Relaxed structures: amorphous Si93N7 at 2.503 g/cm³

A learned potential made each cell by melting and quenching, and DFT then relaxed it at 0 K.

A cell of the glass, at a fixed density (N8Si96), relaxed in r2SCAN+rVV10:
104
Lattice="12.3048 0 0 0 12.3048 0 0 0 12.3048" pbc="T T T"
Si 1.356 9.92 0.138
Si 3.732 6.21 0.21
Si 7.577 7.04 0.195
Si 10.414 11.402 0.16
Si 7.098 0.829 0.338
Si 1.119 1.66 0.474
Si 3.39 2.235 0.484
Si 11.096 6.653 0.746
Si 7.235 3.343 0.84
Si 4.43 0.154 0.89
Si 0.509 5.12 0.892
Si 10.111 2.858 0.961
N 8.843 4.075 1.135
Si 6.567 8.858 1.242
Si 4.28 8.254 1.287
Si 3.32 10.382 1.259
Si 9.021 5.798 1.537
Si 12.277 8.601 1.523
Si 3.623 4.343 1.663
Si 10.678 10.145 2.17
Si 8.01 0.03 2.364
Si 5.82 4.275 2.379
Si 5.812 0.545 2.832
Si 1.128 1.789 2.754
N 9.332 9.193 2.788
N 4.192 7.618 2.93
Si 7.83 10.083 2.932
Si 11.213 2.57 3.024
Si 12.199 4.69 3.158
N 8.616 6.363 3.166
Si 5.83 7.803 3.469
Si 2.899 10.519 3.51
Si 2.517 3.529 3.568
Si 0.823 8.001 3.65
Si 9.198 1.593 3.662
Si 7.098 5.699 3.75
Si 9.513 7.748 3.778
Si 5.878 2.568 3.92
Si 1.321 12.146 3.874
Si 11.558 11.217 4.037
Si 3.039 8.244 4.057
N 1.267 4.523 4.219
Si 11.45 6.591 4.178
Si 7.982 3.426 4.395
Si 4.777 11.515 4.363
Si 6.323 9.773 4.72
Si 10.005 0.113 5.215
Si 4.066 2.997 5.266
Si 0.209 9.535 5.3
Si 6.023 6.204 5.815
Si 1.064 4.417 5.938
Si 4.032 0.809 5.998
Si 4.032 7.623 6.044
Si 9.229 8.568 5.996
Si 1.804 0.332 6.076
Si 11.498 5.742 6.345
Si 8.729 10.844 6.277
Si 9.004 3.187 6.453
Si 0.625 2.209 6.788
Si 1.834 10.417 6.759
Si 6.422 10.828 6.817
Si 10.641 1.533 6.948
Si 5.259 4.259 6.851
Si 2.4 6.184 6.934
Si 7.883 6.983 6.986
Si 11.281 8.898 7.162
Si 9.471 5.279 7.271
Si 4.023 9.656 7.261
Si 5.811 0.719 7.474
Si 6.99 2.783 7.514
Si 0.397 7.132 7.733
N 11.263 10.269 8.327
Si 9.823 11.262 8.277
N 10.195 0.651 8.429
Si 3.906 5.32 8.452
Si 0.655 10.542 8.746
Si 7.107 10.155 8.877
Si 1.164 2.405 9.019
Si 7.211 7.835 8.997
Si 9.879 4.898 9.522
Si 3.804 9.023 9.529
N 8.615 10.867 9.469
Si 8.062 3.294 9.551
Si 5.091 7.053 9.572
Si 5.778 0.689 9.796
Si 9.818 1.678 9.8
Si 1.359 0.182 9.899
Si 11.503 3.268 9.855
Si 2.798 3.849 9.859
Si 0.524 6.971 10.02
Si 1.577 9.033 10.301
Si 5.311 10.685 10.373
Si 4.484 2.522 10.736
Si 8.74 7.985 10.74
Si 3.633 0.088 10.834
Si 10.641 6.74 10.775
Si 6.412 3.798 11.061
Si 8.847 10.279 11.111
Si 1.877 5.52 11.31
Si 5.781 5.978 11.487
Si 0.334 11.947 11.942
Si 9.308 1.058 11.99
Si 11.978 3.322 12.07
Si 6.771 10.757 12.188

A cell of the glass, at a fixed density (N6Si92), relaxed in r2SCAN+rVV10:
98
Lattice="12.0962 0 0 0 12.0962 0 0 0 12.0962" pbc="T T T"
Si 0.345 4.088 0.217
Si 4.452 4.139 0.239
Si 10.81 0.174 0.422
Si 6.551 1.28 0.419
Si 2.576 7.077 0.498
Si 9.925 8.636 0.617
Si 0.201 1.877 1.021
Si 5.839 8.309 0.972
Si 2.383 4.833 1.051
N 1.909 1.416 1.158
Si 10.49 4.781 1.264
Si 7.625 2.93 1.605
Si 4.764 10.201 1.804
Si 9.91 10.7 1.906
Si 5.888 4.405 2.052
Si 1.31 10.026 2.091
Si 10.125 6.912 2.167
Si 6.141 11.971 2.228
Si 1.865 7.809 2.544
Si 6.147 6.669 2.61
Si 2.511 1.81 2.762
Si 11.027 3.061 2.836
Si 2.383 4.148 3.324
Si 12.091 6.745 3.337
Si 8.026 11.025 3.306
Si 11.732 10.861 3.406
Si 4.737 1.322 3.467
Si 8.933 2.301 3.545
Si 8.26 7.093 3.525
Si 3.143 10.346 3.458
Si 0.417 1.024 3.626
Si 5.591 3.43 4.128
Si 0.229 4.558 4.052
Si 2.962 8.323 4.502
Si 4.839 7 4.553
Si 7.953 9.081 4.631
Si 7.787 3.772 4.867
Si 3.996 4.854 4.917
Si 8.71 0.403 4.97
Si 3.68 12.027 4.954
Si 0.815 7.804 5.233
Si 8.586 5.854 5.436
Si 11.591 9.776 5.743
Si 0.036 1.458 5.82
Si 6.025 8.574 5.849
N 10.223 5.933 6.083
Si 11.616 4.911 6.233
Si 5.107 10.669 6.168
Si 10.645 11.898 6.256
Si 6.835 0.139 6.454
Si 2.174 0.9 6.46
Si 9.434 9.098 6.459
Si 5.372 1.971 6.681
Si 1.323 6.232 6.923
Si 7.219 3.275 7.014
Si 3.251 4.848 7.074
Si 11.232 2.942 7.336
Si 10.198 7.096 7.403
Si 7.581 6.218 7.565
Si 2.732 2.701 7.806
N 6.702 4.747 7.803
Si 0.606 9.766 7.848
Si 9.046 2.454 8.063
Si 6.163 7.954 8.115
Si 4.106 10.644 8.299
Si 1.99 11.56 8.255
Si 9.75 0.262 8.369
Si 8.815 10.292 8.407
Si 1.81 7.868 8.474
Si 5.139 4.722 8.587
Si 6.374 0.713 8.673
Si 0.759 2.804 9.025
Si 4.698 2.478 9.065
Si 4.044 8.393 9.092
N 5.193 11.646 9.19
Si 10.927 9.865 9.339
Si 9.433 6.183 9.505
N 10.477 4.777 9.758
Si 7.237 9.235 9.782
Si 1.24 0.733 10.075
Si 9.527 3.318 10.142
Si 0.105 4.777 10.128
Si 0.649 7.114 10.304
Si 10.599 7.943 10.538
Si 9.922 1.041 10.568
Si 5.82 10.881 10.613
Si 7.628 0.499 10.683
Si 5.381 5.582 10.741
Si 12.036 11.092 10.951
Si 7.66 5.99 11.109
Si 4.439 7.594 11.319
Si 4.632 2.055 11.412
N 1.311 7.903 11.716
Si 7.801 8.213 11.848
Si 2.77 0.797 11.854
Si 1.544 9.644 11.881
Si 3.712 10.71 11.92
Si 8.668 4.153 12.087

A cell of the glass, at a fixed density (N8Si95), relaxed in r2SCAN+rVV10:
103
Lattice="12.2636 0 0 0 12.2636 0 0 0 12.2636" pbc="T T T"
Si 3.507 2.147 0.171
Si 6.975 1.799 0.3
Si 2.14 5.114 0.264
Si 10.449 3.834 0.475
Si 9.056 0.784 0.672
Si 6.116 9.648 0.704
Si 5.085 0.603 0.843
Si 5.249 7.45 0.899
Si 6.486 3.955 1.114
Si 3.174 8.471 1.145
Si 11.695 8.705 1.086
Si 1.292 7.193 1.344
Si 4.076 4.061 1.392
Si 9.779 7.469 1.504
Si 1.926 1.087 1.55
Si 10.796 1.901 1.752
Si 10.016 5.253 2.233
Si 9.146 11.591 2.439
Si 7.246 10.279 2.598
Si 3.71 12.213 2.66
Si 6.427 6.62 2.775
Si 11.086 10.241 2.811
Si 7.732 4.678 2.949
Si 3.019 9.997 2.906
Si 8.11 8.164 3.024
Si 1.228 2.761 3.055
Si 11.97 4.648 3.438
Si 3.409 3.668 3.604
Si 1.027 6.549 3.558
Si 9.683 1.85 3.905
N 9.055 0.213 3.959
Si 0.901 10.19 3.985
Si 2.989 5.767 4.539
Si 4.958 6.982 4.492
N 8.873 7.984 4.593
Si 4.51 9.249 4.599
Si 10.203 9.109 4.691
Si 6.327 10.827 4.711
Si 4.65 0.246 4.813
Si 8.214 3.428 4.884
Si 0.051 8.195 4.926
Si 0.943 1.567 5.011
Si 8.521 11.563 5.331
Si 4.542 2.509 5.368
Si 11.125 2.235 5.676
Si 11.472 4.503 5.678
Si 1.234 11.688 5.699
N 9.69 10.324 5.84
Si 8.404 7.108 6.018
Si 9.344 5.003 6.285
Si 6.587 2.717 6.409
Si 6.177 6.614 6.428
Si 3.352 11.745 6.646
N 3.604 2.798 6.826
Si 2.696 5.851 6.847
Si 3.929 9.559 6.818
Si 1.88 2.515 6.868
Si 0.373 8.241 7.192
Si 0.854 4.521 7.263
Si 6.092 10.059 7.437
Si 8.543 0.119 7.484
Si 10.589 1.106 7.613
Si 6.255 4.639 7.643
Si 9.487 10.201 7.614
Si 2.576 7.965 7.738
Si 0.073 11.879 7.685
Si 3.981 4.192 7.81
Si 8.4 8.197 8.18
Si 6.688 1.163 8.299
Si 6.036 7.942 8.354
Si 11.637 9.88 8.524
Si 9.598 4.702 8.634
Si 1.368 1.209 8.734
Si 11.989 6.677 8.766
Si 3.476 0.267 8.934
Si 11.921 4.43 9.24
N 3.375 3.83 9.445
Si 6.037 11.39 9.362
Si 9.717 6.874 9.587
Si 10.46 1.357 9.914
Si 2.019 7.229 9.86
Si 8.136 10.495 9.897
Si 6.33 4.847 9.965
Si 3.95 2.32 10.138
Si 8.883 3.048 10.138
N 11.858 9.489 10.214
Si 6.488 2.439 10.274
Si 3.273 5.295 10.447
N 4.932 5.826 10.406
Si 5.273 7.569 10.635
Si 2.84 11.13 10.747
Si 0.354 1.702 10.774
Si 12.042 7.848 10.829
Si 3.244 8.854 11.066
Si 9.698 11.742 11.115
Si 7.27 8.768 11.192
Si 0.256 3.921 11.538
Si 5.037 11.174 11.549
N 9.102 3.936 11.612
Si 8.778 7.144 11.732
Si 11.585 10.448 11.673
Si 7.776 5.089 11.77
Si 1.033 12.065 12.034

A cell of the glass, at a fixed density (N6Si92), relaxed in r2SCAN+rVV10:
98
Lattice="12.0962 0 0 0 12.0962 0 0 0 12.0962" pbc="T T T"
Si 1.512 6.302 0.008
Si 9.363 1.632 0.25
Si 10.479 3.763 0.204
Si 0.704 4.111 0.235
Si 5.919 12.084 0.229
Si 6.684 6.543 0.367
Si 7.11 2.023 0.492
Si 10.212 8.258 0.82
Si 3.869 0.897 0.885
Si 5.289 8.36 0.856
Si 6.395 10.24 1.583
N 1.31 3.441 1.722
Si 8.746 10.003 1.72
Si 11.945 0.024 1.841
Si 9.656 0.039 1.93
Si 9.749 4.905 2.112
Si 2.495 6.358 2.105
Si 2.134 9.582 2.112
Si 7.459 5.421 2.244
Si 4.41 2.644 2.382
Si 6.614 3.249 2.456
Si 0.423 2.252 2.637
Si 2.689 4.146 2.553
Si 3.026 11.678 2.614
Si 10.871 6.925 2.706
Si 3.911 8.05 2.746
Si 0.242 10.179 3.341
Si 10.556 3.197 3.509
Si 5.029 10.839 3.488
Si 0.856 6.601 3.767
Si 9.425 1.228 3.906
Si 8.455 9.131 3.868
Si 1.88 1.146 4.013
Si 7.405 6.984 3.996
Si 10.656 8.682 4.264
Si 7.394 2.135 4.353
Si 3.827 2.205 4.63
Si 6.289 0.162 4.737
Si 5.218 7.514 4.71
Si 2.785 4.186 4.908
Si 2.14 8.112 5.099
Si 10.249 4.362 5.492
Si 1.365 10.281 5.457
Si 3.732 10.614 5.544
Si 7.543 10.452 5.551
Si 0.219 5.338 5.695
Si 8.308 5.707 5.741
Si 0.548 0.399 5.771
Si 4.336 5.659 5.801
N 1.346 4.019 5.904
Si 10.326 0.645 5.986
Si 4.448 0.62 6.122
Si 5.909 9.041 6.48
Si 7.203 2.816 6.604
Si 10.826 8.29 6.565
Si 6.327 4.904 6.736
N 4.475 9.896 6.997
Si 10.187 2.709 7.142
Si 9.107 11.082 7.192
Si 1.472 3.089 7.367
Si 8.956 7.145 7.395
Si 0.331 6.865 7.469
Si 2.394 7.86 7.453
Si 6.024 1.183 7.644
N 8.554 2.925 7.726
Si 0.948 10.325 7.853
Si 1.184 0.578 8.016
Si 3.713 6.142 8.227
Si 7.075 8.151 8.29
N 2.274 9.338 8.433
Si 10.839 9.838 8.452
Si 3.775 10.248 8.556
Si 3.191 3.854 8.742
Si 5.994 6.122 8.745
Si 7.486 11.851 8.775
Si 11.758 3.114 8.946
Si 3.216 0.385 9.169
Si 4.739 2.186 9.214
Si 8.348 2.89 9.455
Si 11.466 7.74 9.463
Si 9.579 6.415 9.555
Si 11.573 0.836 9.682
N 4.72 9.735 9.917
Si 10.105 4.276 10.098
Si 9.247 0.719 10.182
Si 7.935 9.241 10.261
Si 1.705 3.174 10.449
Si 6.15 10.671 10.395
Si 3.351 6.508 10.623
Si 9.947 10.458 10.594
Si 6.28 3.131 10.684
Si 5.484 5.346 10.903
Si 3.854 8.772 11.141
Si 2.345 1.052 11.228
Si 8.593 7.361 11.451
Si 0.115 8.126 11.619
Si 0.505 11.806 11.655
Si 1.749 9.73 11.876

A cell of the glass, at a fixed density (N8Si95), relaxed in r2SCAN+rVV10:
103
Lattice="12.2636 0 0 0 12.2636 0 0 0 12.2636" pbc="T T T"
Si 0.385 0.818 0.287
Si 2.125 3.812 0.377
Si 12.095 4.194 0.361
Si 8.926 5.668 0.435
N 10.59 10.351 0.397
Si 9.14 11.348 0.5
Si 10.872 2.23 0.604
Si 1.376 7.226 0.641
Si 3.926 9.255 0.615
Si 3.344 5.82 0.746
Si 4.989 11.265 0.819
Si 1.616 9.554 0.938
Si 12.013 11.051 1.125
Si 6.443 2.767 1.397
Si 3.758 0.803 1.646
Si 10.174 7.232 1.748
Si 8.236 4.062 1.938
Si 12.091 5.947 1.905
Si 6.471 8.207 1.912
N 4.694 8.384 1.914
Si 1.709 1.814 1.974
N 8.358 11.382 2.095
Si 6.808 10.554 2.227
Si 9.673 2.325 2.552
Si 4.362 5.774 2.923
Si 5.03 2.053 3.094
Si 9.092 0.158 3.321
N 7.862 5.122 3.289
Si 1.945 9.439 3.262
Si 11.42 11.729 3.338
Si 3.787 7.984 3.391
Si 6.658 6.371 3.466
Si 0.952 0.811 4.039
Si 10.172 8.214 3.962
Si 3.943 3.878 4.142
Si 12.109 5.076 4.143
Si 12.029 9.64 4.114
Si 2.74 11.491 4.206
Si 10.594 3.238 4.438
Si 6.304 10.6 4.524
Si 4.837 0.288 4.616
Si 8.554 4.467 4.763
Si 1.781 4.129 5.001
Si 8.312 9.206 5.114
Si 5.046 8.721 5.168
Si 8.068 0.705 5.553
Si 11.08 6.733 5.619
Si 6.914 7.349 5.636
Si 7.285 2.891 5.884
Si 1.253 2.103 6.046
Si 10.221 1.483 6.131
Si 5.059 3.543 6.198
Si 3.684 1.659 6.27
Si 0.287 10.21 6.284
Si 9.109 5.894 6.506
Si 2.487 10.897 6.455
Si 2.133 5.435 6.902
Si 3.741 9.048 7.028
Si 10.966 11.633 7.012
Si 9.157 9.991 7.156
Si 12.111 8.251 7.374
Si 8.874 3.72 7.466
N 10.182 2.524 7.558
Si 2.038 7.601 7.558
Si 7.765 11.815 7.712
Si 3.64 0.087 7.94
Si 11.863 2.832 7.904
Si 4.108 4.752 7.945
Si 0.058 5.119 8.04
Si 6.733 7.638 8.008
Si 9.012 7.957 8.467
Si 5.201 9.215 8.827
Si 5.651 11.492 8.753
Si 5.846 5.826 9.114
N 3.347 3.715 9.179
Si 10.845 6.596 9.206
Si 4.208 2.223 9.327
Si 11.269 11.505 9.327
Si 7.742 4.377 9.369
Si 0.272 9.536 9.502
N 12.191 2.455 9.578
Si 9.074 12.061 9.699
Si 2.484 0.163 9.94
Si 2.238 7 9.871
Si 6.449 2.619 10.007
Si 0.345 0.902 10.21
Si 2.194 4.578 10.196
Si 12.004 4.067 10.268
Si 9.698 4.973 10.545
Si 3.821 8.594 10.628
N 3.569 1.321 10.652
Si 2.142 10.255 10.655
Si 8.517 8.352 10.777
Si 12.25 7.61 10.872
Si 7.888 10.524 11.035
Si 5.97 11.756 11.074
Si 5.156 6.014 11.408
Si 9.284 1.143 11.607
Si 5.432 3.726 11.818
Si 7.041 1.408 11.866
Si 3.682 2.21 12.113
Si 7.111 7.071 12.196
Si 10.432 8.673 12.181

A cell of the glass, at a fixed density (N6Si92), relaxed in r2SCAN+rVV10:
98
Lattice="12.0962 0 0 0 12.0962 0 0 0 12.0962" pbc="T T T"
Si 5.805 1.899 0.481
Si 5.955 8.306 0.514
Si 0.895 11.187 0.469
Si 10.24 2.17 0.574
Si 4.628 10.226 0.73
Si 8.856 10.627 0.696
Si 3.234 5.674 0.828
Si 2.128 7.757 0.826
Si 0.347 1.378 0.928
Si 10.741 8.002 0.945
Si 11.04 10.271 1.298
Si 9.071 6.402 1.407
Si 2.562 9.863 1.565
Si 4.881 0.17 1.762
Si 0.287 5.007 1.881
Si 2.361 3.765 1.977
Si 6.939 3.13 2.145
Si 7.013 7.116 2.212
Si 0.382 7.29 2.269
Si 9.241 2.866 2.465
Si 3.076 1.419 2.722
Si 10.261 4.943 2.881
Si 4.296 5.502 2.889
Si 8.131 10.58 2.924
Si 0.82 0.96 3.147
Si 6.518 5.103 3.268
Si 11.71 10.997 3.431
Si 6.226 11.7 3.547
Si 7.894 8.476 3.827
Si 2.686 9.205 3.756
Si 6.871 1.742 4.034
Si 0.423 8.879 4.03
Si 9.137 1.624 4.404
Si 2.649 4.357 4.402
Si 3.378 7.041 4.399
Si 9.73 7.1 4.445
Si 9.697 11.495 4.413
Si 0.774 2.757 4.717
N 2.045 5.966 4.862
Si 3.409 1.044 4.988
Si 11.201 4.358 4.967
Si 3.289 10.811 5.232
Si 7.658 5.073 5.44
Si 5.554 10.833 5.629
Si 5.405 1.97 5.767
Si 9.262 3.399 5.825
N 8.843 6.306 5.772
Si 6.636 8.829 5.773
Si 0.605 5.939 5.851
Si 11.492 7.901 5.917
Si 4.338 3.95 6.006
Si 4.863 7.373 6.205
Si 1.783 1.806 6.569
Si 9.829 10.816 6.628
Si 5.881 5.396 6.874
Si 9.523 7.189 7.105
Si 2.056 10.04 7.052
Si 11.848 9.771 7.274
Si 5.54 0.334 7.373
Si 8.306 9.13 7.373
Si 2.911 3.508 7.726
Si 3.374 8.227 7.805
Si 2.368 0.026 7.869
Si 1.131 4.982 7.896
Si 9.568 2.681 7.967
Si 9.334 0.399 8.135
N 4.037 0.387 8.257
Si 11.835 3.116 8.44
Si 7.18 12.036 8.95
Si 6.407 4.803 9.104
Si 2.194 6.667 9.136
Si 10.092 6.474 9.267
Si 4.981 8.945 9.298
Si 7.177 9.743 9.32
N 1.875 0.313 9.591
Si 4.367 3.723 9.557
Si 11.638 10.046 9.586
Si 8.068 3.283 9.664
Si 10.711 0.071 9.989
Si 3.742 0.434 9.98
Si 0.564 1.538 9.968
Si 11.229 4.62 10.099
N 6.719 6.189 10.128
Si 1.592 10.751 10.407
Si 3.644 5.617 10.639
Si 7.19 1.404 10.726
Si 8.286 6.607 10.732
Si 5.348 7.128 10.684
Si 11.025 8.116 10.689
Si 3.877 10.355 10.685
Si 1.04 7.337 10.965
Si 3.91 2.313 11.302
Si 9.456 4.018 11.384
Si 7.902 8.909 11.429
Si 9.099 0.483 11.634
Si 1.653 2.813 11.748
Si 0.744 5.08 11.673
N 8.784 5.516 12.034
